Relaxed crystal structures

Li3BO (R-3m), relaxed in r2SCAN:
{"group": "R-3m", "cell": {"a": 3.183, "c": 27.878}, "sites": [["Li", "6c", 0, 0, 0.0446], ["Li", "6c", 0, 0, 0.4293], ["Li", "6c", 0, 0, 0.1906], ["B", "6c", 0, 0, 0.3334], ["O", "6c", 0, 0, 0.119]]}

Li3BO (R-3m), relaxed in r2SCAN:
{"group": "R-3m", "cell": {"a": 3.151, "c": 62.253}, "sites": [["Li", "6c", 0, 0, 0.3226], ["Li", "6c", 0, 0, 0.0323], ["Li", "6c", 0, 0, 0.3871], ["Li", "6c", 0, 0, 0.2585], ["Li", "6c", 0, 0, 0.0983], ["Li", "6c", 0, 0, 0.1405], ["B", "6c", 0, 0, 0.4516], ["B", "6c", 0, 0, 0.2151], ["O", "6c", 0, 0, 0.3548], ["O", "6c", 0, 0, 0.0645]]}

Li3BO (R-3m), relaxed in r2SCAN:
{"group": "R-3m", "cell": {"a": 3.102, "c": 68.815}, "sites": [["Li", "3a", 0, 0, 0], ["Li", "3b", 0, 0, 0.5], ["Li", "6c", 0, 0, 0.0453], ["Li", "6c", 0, 0, 0.266], ["Li", "6c", 0, 0, 0.4197], ["Li", "6c", 0, 0, 0.1062], ["Li", "6c", 0, 0, 0.2072], ["B", "6c", 0, 0, 0.3593], ["B", "6c", 0, 0, 0.3073], ["O", "6c", 0, 0, 0.0755], ["O", "6c", 0, 0, 0.4483]]}

Li12B4O3N (R3m), no spin, relaxed in r2SCAN:
{"group": "R3m", "cell": {"a": 3.161, "c": 65.684}, "sites": [["Li", "3a", 0, 0, 0], ["Li", "3a", 0, 0, 0.5164], ["Li", "3a", 0, 0, 0.046], ["Li", "3a", 0, 0, 0.9536], ["Li", "3a", 0, 0, 0.2638], ["Li", "3a", 0, 0, 0.7357], ["Li", "3a", 0, 0, 0.4219], ["Li", "3a", 0, 0, 0.5775], ["Li", "3a", 0, 0, 0.1093], ["Li", "3a", 0, 0, 0.8903], ["Li", "3a", 0, 0, 0.2071], ["Li", "3a", 0, 0, 0.7966], ["B", "3a", 0, 0, 0.3595], ["B", "3a", 0, 0, 0.6405], ["B", "3a", 0, 0, 0.3071], ["B", "3a", 0, 0, 0.6929], ["O", "3a", 0, 0, 0.0771], ["O", "3a", 0, 0, 0.9228], ["O", "3a", 0, 0, 0.4515], ["N", "3a", 0, 0, 0.5455]]}

Li3BO (Immm), relaxed in r2SCAN:
{"group": "Immm", "cell": {"a": 3.134, "b": 4.532, "c": 14.374}, "sites": [["Li", "4j", 0, 0.5, 0.0775], ["Li", "8l", 0, 0.2463, 0.3081], ["B", "4e", 0.2524, 0, 0], ["O", "4j", 0, 0.5, 0.2027]]}

Li3BO (P-3m1), relaxed in r2SCAN:
{"group": "P-3m1", "cell": {"a": 3.149, "c": 21.144}, "sites": [["Li", "2d", "1/3", "2/3", 0.9684], ["Li", "2c", 0, 0, 0.0951], ["Li", "2d", "1/3", "2/3", 0.1584], ["Li", "2d", "1/3", "2/3", 0.7796], ["Li", "2c", 0, 0, 0.2895], ["Li", "2c", 0, 0, 0.4142], ["B", "2d", "1/3", "2/3", 0.3485], ["B", "2d", "1/3", "2/3", 0.6516], ["O", "2d", "1/3", "2/3", 0.0633], ["O", "2c", 0, 0, 0.19]]}
